Relaxed structures from a DFT study of F at the coincidence interface of Mo(110) with Ru(0001)

They can include metastable forms and reference structures, such as a clean host or a free molecule. Learned potentials proposed many of the starting structures, and made any amorphous part.

A slab (FMo89Ru64), relaxed in r2SCAN with the first 31 atoms held:
154
Lattice="-5.4571 -7.7175 0 11.8238 -2.5725 0 0 0 32.57" pbc="T T F"
Ru -0.761 -8.306 12.695
Ru -5.352 -7.652 12.705
Ru 6.519 -7.525 12.748
Ru 1.785 -7.045 12.729
Ru 4.373 -6.079 12.733
Ru -0.421 -5.485 12.729
Ru 6.843 -4.699 12.705
Ru 9.372 -3.754 12.748
Ru 4.515 -3.25 12.744
Ru -0.373 -2.723 12.733
Ru 2.247 -1.647 12.744
Ru 4.053 -8.742 12.829
Ru -2.884 -6.584 12.793
Ru 9.047 -6.485 12.829
Ru 7.027 -2.016 12.793
Ru 2.083 -4.283 12.865
Mo -3.232 -7.916 15
Mo 2.268 -7.928 15.035
Mo 4.991 -7.882 15.046
Mo 7.729 -7.918 15.009
Mo -0.414 -7.815 15.035
Mo 1.317 -5.367 15.029
Mo 6.769 -5.432 15.014
Mo -1.415 -5.324 15.035
Mo 4.04 -5.251 15.029
Mo 9.545 -5.314 15.046
Mo 0.519 -2.761 15.029
Mo 5.887 -2.788 15
Mo 11.263 -2.821 15.014
Mo 3.182 -2.73 15.032
Mo 8.598 -2.745 15.009
Ru 5.664 -8.871 6.51
Ru 0.884 -8.382 6.509
Ru -3.887 -7.896 6.503
Ru 8.158 -7.739 6.501
Ru 3.388 -7.262 6.51
Ru -1.378 -6.782 6.509
Ru 5.893 -6.131 6.517
Ru 1.12 -5.647 6.506
Ru 8.392 -5.009 6.511
Ru 3.622 -4.538 6.5
Ru -1.158 -4.049 6.509
Ru 10.896 -3.88 6.516
Ru 6.125 -3.402 6.502
Ru 1.332 -2.921 6.5
Ru 8.626 -2.281 6.501
Ru 3.842 -1.798 6.5
Ru 4.069 -8.707 8.543
Ru -0.704 -8.227 8.517
Ru 6.582 -7.569 8.536
Ru 1.803 -7.082 8.524
Ru -2.962 -6.594 8.529
Ru 4.302 -5.973 8.529
Ru -0.46 -5.482 8.523
Ru 6.816 -4.826 8.518
Ru 2.04 -4.347 8.53
Ru -2.747 -3.888 8.544
Ru 9.313 -3.711 8.536
Ru 4.531 -3.246 8.519
Ru -0.248 -2.756 8.528
Ru 7.045 -2.095 8.53
Ru 2.247 -1.632 8.518
Ru -0.004 -0.004 8.518
Ru 5.652 -8.851 10.637
Ru 0.877 -8.367 10.634
Ru -3.838 -7.896 10.604
Ru 8.15 -7.75 10.628
Ru 3.375 -7.273 10.642
Ru -1.364 -6.781 10.634
Ru 5.911 -6.1 10.632
Ru 1.142 -5.616 10.607
Ru 8.412 -5.015 10.637
Ru 3.627 -4.55 10.638
Ru -1.166 -4.063 10.642
Ru 6.111 -3.355 10.604
Ru 1.317 -2.92 10.638
Ru 8.619 -2.291 10.628
Ru 3.819 -1.828 10.597
Ru -0.904 -1.281 10.632
Mo 1.343 -9.196 17.243
Mo 6.793 -9.201 17.247
Mo -2.301 -6.622 17.24
Mo 7.702 -4.057 17.247
Mo 4.984 -4.045 17.248
Mo 1.339 -1.468 17.247
Mo 4.073 -1.463 17.248
Mo 4.068 -9.2 17.253
Mo 0.432 -6.614 17.276
Mo 3.158 -6.614 17.259
Mo 5.885 -6.624 17.253
Mo 8.61 -6.624 17.258
Mo -0.475 -4.045 17.26
Mo 2.251 -4.041 17.262
Mo 10.432 -4.05 17.26
Mo -3.214 -7.903 19.479
Mo -0.478 -7.902 19.464
Mo 2.254 -7.909 19.471
Mo 4.983 -7.91 19.477
Mo 7.705 -7.912 19.462
Mo -1.397 -5.327 19.478
Mo 1.338 -5.331 19.477
Mo 4.07 -5.33 19.467
Mo 6.798 -5.341 19.473
Mo 9.525 -5.333 19.485
Mo 0.431 -2.759 19.476
Mo 3.16 -2.755 19.47
Mo 5.889 -2.762 19.472
Mo 8.612 -2.765 19.472
Mo 11.338 -2.769 19.474
Mo 1.341 -9.193 21.701
Mo 4.069 -9.193 21.703
Mo 6.797 -9.196 21.716
Mo -2.299 -6.62 21.694
Mo 0.429 -6.616 21.691
Mo 3.16 -6.62 21.693
Mo 5.891 -6.619 21.695
Mo 8.62 -6.609 21.714
Mo -0.481 -4.041 21.712
Mo 2.249 -4.043 21.705
Mo 4.979 -4.045 21.693
Mo 7.711 -4.041 21.71
Mo 10.437 -4.046 21.712
Mo 1.335 -1.474 21.704
Mo 4.066 -1.473 21.695
Mo -3.201 -7.918 23.945
Mo -0.478 -7.9 23.925
Mo 2.243 -7.901 23.926
Mo 4.964 -7.905 23.941
Mo 7.687 -7.909 23.939
Mo 1.351 -5.33 23.916
Mo 4.073 -5.336 23.935
Mo 3.165 -2.77 23.934
Mo 5.879 -2.749 23.927
Mo -1.387 -5.327 23.954
Mo 6.793 -5.329 23.952
Mo 9.511 -5.346 23.979
Mo 8.64 -2.773 23.951
Mo 11.334 -2.768 23.973
Mo 0.398 -2.747 23.97
Mo 4.06 -9.108 26.026
Mo 6.826 -9.144 26.014
Mo -2.286 -6.645 26.025
Mo 3.16 -6.605 26.047
Mo 7.593 -3.989 26.041
Mo 1.414 -1.461 26.031
Mo 0.417 -6.601 26.056
Mo 5.916 -6.601 26.062
Mo 8.598 -6.575 26.109
Mo -0.414 -4.132 26.1
Mo 4.981 -4.053 26.07
Mo 2.211 -4.03 26.068
Mo 4.08 -1.465 26.063
Mo 6.822 -1.493 26.063
F -1.767 -3.421 27.519

A slab (FMo90Ru64), relaxed in r2SCAN with the first 31 atoms held:
155
Lattice="-5.4571 -7.7175 0 11.8238 -2.5725 0 0 0 32.57" pbc="T T F"
Ru -0.761 -8.306 12.695
Ru -5.352 -7.652 12.705
Ru 6.519 -7.525 12.748
Ru 1.785 -7.045 12.729
Ru 4.373 -6.079 12.733
Ru -0.421 -5.485 12.729
Ru 6.843 -4.699 12.705
Ru 9.372 -3.754 12.748
Ru 4.515 -3.25 12.744
Ru -0.373 -2.723 12.733
Ru 2.247 -1.647 12.744
Ru 4.053 -8.742 12.829
Ru -2.884 -6.584 12.793
Ru 9.047 -6.485 12.829
Ru 7.027 -2.016 12.793
Ru 2.083 -4.283 12.865
Mo -3.232 -7.916 15
Mo 2.268 -7.928 15.035
Mo 4.991 -7.882 15.046
Mo 7.729 -7.918 15.009
Mo -0.414 -7.815 15.035
Mo 1.317 -5.367 15.029
Mo 6.769 -5.432 15.014
Mo -1.415 -5.324 15.035
Mo 4.04 -5.251 15.029
Mo 9.545 -5.314 15.046
Mo 0.519 -2.761 15.029
Mo 5.887 -2.788 15
Mo 11.263 -2.821 15.014
Mo 3.182 -2.73 15.032
Mo 8.598 -2.745 15.009
F 3.832 -1.827 4.551
Ru 5.665 -8.874 6.511
Ru 0.916 -8.365 6.516
Ru -3.926 -7.879 6.508
Ru 8.154 -7.737 6.498
Ru 3.381 -7.265 6.508
Ru -1.374 -6.746 6.516
Ru 5.898 -6.131 6.523
Ru 1.117 -5.65 6.507
Ru 8.39 -5.008 6.513
Ru 3.64 -4.581 6.504
Ru -1.159 -4.056 6.508
Ru 10.894 -3.875 6.523
Ru 6.151 -3.433 6.507
Ru 1.287 -2.918 6.505
Ru 8.63 -2.284 6.498
Ru 3.838 -1.805 6.483
Ru 4.067 -8.71 8.546
Ru -0.709 -8.233 8.51
Ru 6.584 -7.569 8.539
Ru 1.804 -7.082 8.522
Ru -2.967 -6.59 8.532
Ru 4.3 -5.978 8.528
Ru -0.461 -5.48 8.522
Ru 6.819 -4.826 8.52
Ru 2.039 -4.35 8.528
Ru -2.749 -3.89 8.546
Ru 9.312 -3.71 8.539
Ru 4.529 -3.244 8.51
Ru -0.252 -2.759 8.527
Ru 11.818 -2.574 8.52
Ru 7.05 -2.098 8.532
Ru 2.249 -1.632 8.509
Ru 5.65 -8.852 10.64
Ru 0.873 -8.367 10.63
Ru -3.835 -7.9 10.601
Ru 8.15 -7.751 10.632
Ru 3.374 -7.273 10.646
Ru -1.363 -6.785 10.63
Ru 5.911 -6.099 10.633
Ru 1.142 -5.615 10.609
Ru 8.411 -5.017 10.64
Ru 3.627 -4.546 10.633
Ru -1.165 -4.063 10.646
Ru 6.105 -3.353 10.601
Ru 1.321 -2.918 10.633
Ru 8.617 -2.292 10.632
Ru 3.817 -1.831 10.593
Ru -0.903 -1.28 10.634
Mo 6.792 -9.203 17.245
Mo -2.303 -6.62 17.243
Mo 7.699 -4.057 17.245
Mo 4.982 -4.046 17.247
Mo 1.341 -1.47 17.248
Mo 4.075 -1.465 17.246
Mo 6.799 -1.479 17.244
Mo 4.066 -9.2 17.253
Mo 0.434 -6.617 17.275
Mo 3.156 -6.614 17.258
Mo 5.886 -6.626 17.256
Mo 8.61 -6.625 17.254
Mo 10.431 -4.052 17.256
Mo -0.472 -4.048 17.258
Mo 2.252 -4.042 17.262
Mo -3.209 -7.908 19.474
Mo -0.479 -7.905 19.468
Mo 2.252 -7.911 19.474
Mo 4.977 -7.907 19.474
Mo 7.705 -7.912 19.471
Mo -1.394 -5.333 19.473
Mo 1.339 -5.336 19.479
Mo 4.069 -5.332 19.471
Mo 6.794 -5.339 19.468
Mo 9.525 -5.334 19.474
Mo 0.432 -2.761 19.472
Mo 3.161 -2.759 19.472
Mo 5.887 -2.763 19.474
Mo 8.612 -2.765 19.47
Mo 11.34 -2.766 19.468
Mo 1.337 -9.194 21.7
Mo 4.069 -9.194 21.702
Mo 6.796 -9.193 21.703
Mo -2.298 -6.624 21.7
Mo 0.429 -6.621 21.702
Mo 3.158 -6.622 21.706
Mo 5.886 -6.621 21.701
Mo 8.614 -6.621 21.703
Mo 10.435 -4.05 21.701
Mo -0.48 -4.049 21.705
Mo 2.249 -4.049 21.703
Mo 4.98 -4.049 21.701
Mo 7.707 -4.049 21.703
Mo 1.338 -1.474 21.701
Mo 4.067 -1.477 21.705
Mo -3.209 -7.907 23.945
Mo -0.481 -7.909 23.945
Mo 2.249 -7.908 23.945
Mo 4.977 -7.909 23.946
Mo 7.706 -7.908 23.944
Mo -1.39 -5.335 23.945
Mo 1.34 -5.334 23.946
Mo 4.067 -5.335 23.946
Mo 6.797 -5.335 23.946
Mo 9.524 -5.336 23.945
Mo 0.429 -2.763 23.946
Mo 3.158 -2.763 23.943
Mo 5.887 -2.762 23.946
Mo 8.615 -2.763 23.944
Mo 11.344 -2.762 23.946
Mo 1.339 -9.194 26.067
Mo 4.069 -9.193 26.069
Mo 6.795 -9.193 26.068
Mo -2.299 -6.621 26.067
Mo 0.43 -6.621 26.069
Mo 3.158 -6.621 26.066
Mo 5.888 -6.622 26.068
Mo 8.616 -6.62 26.069
Mo 2.247 -4.051 26.07
Mo -0.48 -4.049 26.067
Mo 4.976 -4.049 26.067
Mo 7.706 -4.05 26.068
Mo 10.433 -4.048 26.068
Mo 1.34 -1.478 26.067
Mo 4.068 -1.476 26.067

A slab (FMo90Ru64), relaxed in r2SCAN with the first 31 atoms held:
155
Lattice="-5.4571 -7.7175 0 11.8238 -2.5725 0 0 0 32.57" pbc="T T F"
Ru -0.761 -8.306 12.695
Ru -5.352 -7.652 12.705
Ru 6.519 -7.525 12.748
Ru 1.785 -7.045 12.729
Ru 4.373 -6.079 12.733
Ru -0.421 -5.485 12.729
Ru 6.843 -4.699 12.705
Ru 9.372 -3.754 12.748
Ru 4.515 -3.25 12.744
Ru -0.373 -2.723 12.733
Ru 2.247 -1.647 12.744
Ru 4.053 -8.742 12.829
Ru -2.884 -6.584 12.793
Ru 9.047 -6.485 12.829
Ru 7.027 -2.016 12.793
Ru 2.083 -4.283 12.865
Mo -3.232 -7.916 15
Mo 2.268 -7.928 15.035
Mo 4.991 -7.882 15.046
Mo 7.729 -7.918 15.009
Mo -0.414 -7.815 15.035
Mo 1.317 -5.367 15.029
Mo 6.769 -5.432 15.014
Mo -1.415 -5.324 15.035
Mo 4.04 -5.251 15.029
Mo 9.545 -5.314 15.046
Mo 0.519 -2.761 15.029
Mo 5.887 -2.788 15
Mo 11.263 -2.821 15.014
Mo 3.182 -2.73 15.032
Mo 8.598 -2.745 15.009
F -2.989 -6.63 4.888
Ru 5.611 -8.857 6.517
Ru 0.901 -8.394 6.506
Ru -3.883 -7.892 6.496
Ru 3.395 -7.263 6.509
Ru -1.404 -6.771 6.506
Ru 5.876 -6.12 6.515
Ru 1.13 -5.639 6.505
Ru -3.65 -5.179 6.492
Ru 8.397 -5 6.512
Ru 3.621 -4.547 6.505
Ru -1.133 -4.016 6.515
Ru 10.89 -3.887 6.517
Ru 6.122 -3.395 6.502
Ru 1.324 -2.927 6.501
Ru 8.615 -2.281 6.506
Ru 3.871 -1.839 6.505
Ru 4.067 -8.708 8.547
Ru -0.694 -8.225 8.506
Ru 6.579 -7.56 8.523
Ru 1.805 -7.083 8.523
Ru 9.07 -6.455 8.534
Ru 4.305 -5.975 8.532
Ru -0.453 -5.488 8.515
Ru 6.815 -4.824 8.518
Ru 2.037 -4.348 8.531
Ru 9.313 -3.713 8.537
Ru 4.53 -3.247 8.521
Ru -0.25 -2.756 8.531
Ru 7.041 -2.092 8.534
Ru 2.243 -1.634 8.507
Ru -0.005 -0.011 8.51
Ru -2.967 -6.594 8.558
Ru 5.654 -8.851 10.639
Ru 0.871 -8.364 10.633
Ru -3.842 -7.899 10.601
Ru 8.146 -7.745 10.625
Ru 3.371 -7.274 10.645
Ru -1.359 -6.783 10.63
Ru 5.915 -6.104 10.629
Ru 1.138 -5.616 10.605
Ru 8.412 -5.018 10.635
Ru 3.626 -4.55 10.641
Ru -1.167 -4.066 10.643
Ru 6.11 -3.356 10.606
Ru 1.319 -2.916 10.635
Ru 8.619 -2.291 10.631
Ru 3.815 -1.825 10.598
Ru -0.902 -1.277 10.632
Mo 1.34 -9.196 17.244
Mo 6.791 -9.202 17.246
Mo -2.303 -6.618 17.243
Mo 7.699 -4.055 17.245
Mo 4.982 -4.044 17.247
Mo 1.341 -1.469 17.248
Mo 4.074 -1.464 17.246
Mo 4.065 -9.199 17.253
Mo 0.433 -6.616 17.275
Mo 3.156 -6.613 17.259
Mo 5.886 -6.625 17.256
Mo 8.61 -6.624 17.254
Mo 10.43 -4.051 17.255
Mo -0.473 -4.046 17.259
Mo 2.252 -4.041 17.262
Mo -3.21 -7.906 19.475
Mo -0.48 -7.903 19.468
Mo 2.251 -7.909 19.474
Mo 4.976 -7.905 19.474
Mo 7.704 -7.909 19.471
Mo -1.395 -5.331 19.474
Mo 1.338 -5.334 19.48
Mo 4.068 -5.33 19.471
Mo 6.793 -5.337 19.469
Mo 9.524 -5.332 19.475
Mo 0.431 -2.759 19.473
Mo 3.16 -2.756 19.473
Mo 5.886 -2.761 19.474
Mo 8.611 -2.762 19.47
Mo 11.339 -2.764 19.468
Mo 1.335 -9.191 21.7
Mo 4.067 -9.191 21.703
Mo 6.794 -9.19 21.703
Mo -2.3 -6.621 21.701
Mo 0.427 -6.618 21.702
Mo 3.156 -6.619 21.706
Mo 5.884 -6.618 21.701
Mo 8.612 -6.618 21.703
Mo -0.482 -4.046 21.706
Mo 2.247 -4.046 21.703
Mo 4.978 -4.046 21.701
Mo 7.705 -4.046 21.704
Mo 10.433 -4.047 21.702
Mo 1.336 -1.471 21.701
Mo 4.066 -1.474 21.706
Mo -3.211 -7.904 23.946
Mo -0.483 -7.905 23.946
Mo 2.246 -7.904 23.946
Mo 4.975 -7.906 23.947
Mo 7.703 -7.904 23.944
Mo -1.392 -5.332 23.946
Mo 1.337 -5.33 23.947
Mo 4.065 -5.332 23.947
Mo 6.794 -5.331 23.947
Mo 9.522 -5.333 23.946
Mo 0.427 -2.76 23.947
Mo 3.156 -2.759 23.944
Mo 5.885 -2.759 23.947
Mo 8.612 -2.759 23.944
Mo 11.342 -2.759 23.947
Mo 1.337 -9.19 26.068
Mo 4.066 -9.189 26.07
Mo 6.793 -9.19 26.069
Mo -2.302 -6.617 26.068
Mo 0.427 -6.617 26.07
Mo 3.156 -6.617 26.067
Mo 5.885 -6.618 26.069
Mo 8.614 -6.616 26.07
Mo -0.482 -4.045 26.068
Mo 2.244 -4.047 26.07
Mo 4.973 -4.045 26.068
Mo 7.704 -4.046 26.068
Mo 10.431 -4.044 26.068
Mo 1.338 -1.474 26.068
Mo 4.065 -1.472 26.068
